Relaxed point defects in BaSb2O6 (P-31m)

Each is one defect in a periodic cell, named by the atoms that it adds and removes. Nearby atoms may have rearranged, and its site needn't be the most stable one. Unless it was free, the lattice is the bulk crystal's, which may come from another functional.

O in place of one Ba atom (Ba7O49Sb16, charge +5, atomic moments summing to 2.6 μB), loosely relaxed in r2SCAN:
72
Lattice="-5.3231 -9.2199 0 -10.6462 0 0 0 0 -11.6148" pbc="T T T"
O -14.898 -9.017 -11.045
O -5.664 -8.345 -11.009
O -11.175 -4.7 -9.955
O -8.918 -6.497 -9.868
O -9.042 -2.827 -9.915
O -3.792 -2.799 -9.936
O -11.749 -1.916 -9.946
O -6.474 -1.741 -9.881
O -3.233 -0.021 -9.893
O -14.353 -9.083 -9.841
O -5.96 -7.863 -9.834
O -11.67 -7.493 -9.839
O -3.639 -6.277 -9.824
O -5.965 -4.62 -9.812
Sb -10.575 -6.168 -8.779
Sb -10.675 -3.139 -8.823
Sb -5.365 -2.994 -8.766
Sb -2.685 -1.591 -8.802
Sb -8.058 -7.808 -8.674
Sb -13.256 -7.517 -8.682
Sb -8.058 -1.655 -8.709
Sb -5.187 -5.985 -8.64
O -12.877 -9.217 -7.798
O -6.863 -6.527 -7.812
O -9.979 -4.617 -7.7
O -12.335 -2.946 -7.731
O -9.7 -1.828 -7.653
O -4.318 -1.704 -7.686
O -9.609 -7.443 -7.567
O -12.166 -6.353 -7.578
O -6.957 -2.792 -7.576
O -2.02 -0.089 -7.635
O -14.834 -7.258 -7.508
O -4.728 -4.461 -7.547
Ba -8.04 -4.609 -5.894
Ba -5.41 -0.066 -5.905
Ba -13.275 -4.611 -5.809
Ba -10.596 -0.012 -5.849
O -11.518 -7.335 -4.162
O -5.945 -4.522 -4.15
O -13.753 -9.183 -4.143
O -6.378 -7.408 -4.052
O -11.203 -4.563 -4.095
O -9.012 -2.752 -4.117
O -3.731 -2.836 -4.106
O -1.066 -1.764 -4.115
O -8.922 -6.28 -4.008
O -6.315 -1.702 -4.025
O -8.613 -9.205 -3.906
O -14.404 -6.555 -3.67
Sb -13.02 -7.747 -3.036
Sb -5.48 -6.002 -3.02
Sb -10.636 -3.019 -2.987
Sb -2.669 -1.651 -2.964
Sb -7.969 -1.521 -2.954
Sb -7.996 -7.601 -2.899
Sb -10.576 -6.036 -2.929
Sb -5.34 -3.022 -2.935
O -9.671 -1.625 -1.961
O -12.24 -6.394 -1.853
O -12.267 -2.878 -1.877
O -2.143 -0.024 -1.887
O -12.719 -9.195 -1.787
O -9.6 -7.351 -1.791
O -4.764 -4.618 -1.844
O -10.008 -4.507 -1.826
O -6.989 -2.834 -1.839
O -4.257 -1.837 -1.795
O -6.864 -6.458 -1.724
Ba -2.607 -4.493 -0.061
Ba -5.239 -0.017 -0.053
Ba -8.013 -4.578 -0.027

O in place of one Ba atom (Ba7O49Sb16, charge -3, atomic moments summing to 0.8 μB), loosely relaxed in r2SCAN:
72
Lattice="-5.3231 -9.2199 0 -10.6462 0 0 0 0 -11.6148" pbc="T T T"
Ba -8.026 -4.594 -11.595
Ba -2.588 -4.478 -11.568
Ba -5.276 -0.029 -11.602
O -0.923 -1.15 -11.139
O -1.314 -2.067 -10.134
O -11.176 -4.736 -9.868
O -13.929 -9.19 -9.773
O -11.636 -7.516 -9.792
O -6.313 -7.417 -9.802
O -8.963 -6.414 -9.814
O -6.011 -4.599 -9.768
O -3.812 -2.852 -9.805
O -6.343 -1.717 -9.76
O -8.709 -9.205 -9.736
O -3.621 -6.262 -9.743
O -8.868 -2.892 -9.747
Sb -13.308 -7.674 -8.702
Sb -7.919 -7.704 -8.709
Sb -10.602 -6.206 -8.694
Sb -5.317 -6.141 -8.696
Sb -10.607 -3.116 -8.708
Sb -5.39 -3.066 -8.653
Sb -2.736 -1.553 -8.691
Sb -8.004 -1.484 -8.667
O -9.557 -7.471 -7.557
O -12.239 -6.417 -7.562
O -10.027 -4.669 -7.557
O -1.727 -2.885 -7.613
O -1.982 -0.031 -7.602
O -12.708 -9.181 -7.512
O -4.269 -7.391 -7.541
O -6.935 -6.411 -7.526
O -4.761 -4.599 -7.535
O -6.97 -2.781 -7.504
O -9.582 -1.776 -7.499
O -4.341 -1.767 -7.536
Ba -15.926 -9.178 -5.814
Ba -10.673 -9.194 -5.794
Ba -13.306 -4.641 -5.818
Ba -7.976 -4.615 -5.811
O -8.591 -9.204 -4.079
O -9.025 -6.397 -4.05
O -3.693 -6.389 -4.05
O -11.208 -4.582 -4.07
O -8.974 -2.828 -4.057
O -3.677 -2.792 -4.064
O -11.633 -1.731 -4.053
O -13.898 -9.211 -4.022
O -11.7 -7.402 -4.037
O -6.349 -7.416 -4.04
O -5.898 -4.603 -4.036
O -6.34 -1.775 -4.028
Sb -13.324 -7.671 -2.876
Sb -7.982 -7.677 -2.91
Sb -10.653 -6.123 -2.923
Sb -5.314 -6.148 -2.884
Sb -5.293 -3.066 -2.92
Sb -10.617 -3.037 -2.919
Sb -7.972 -1.529 -2.887
Sb -2.629 -1.503 -2.922
O -12.325 -2.928 -1.922
O -12.595 -9.204 -1.832
O -7.406 -9.195 -1.815
O -9.642 -7.427 -1.803
O -4.288 -7.415 -1.782
O -12.285 -6.339 -1.795
O -7.008 -6.292 -1.848
O -10.028 -4.602 -1.807
O -4.674 -4.591 -1.793
O -6.918 -2.832 -1.781
O -9.576 -1.805 -1.794
O -4.277 -1.771 -1.805
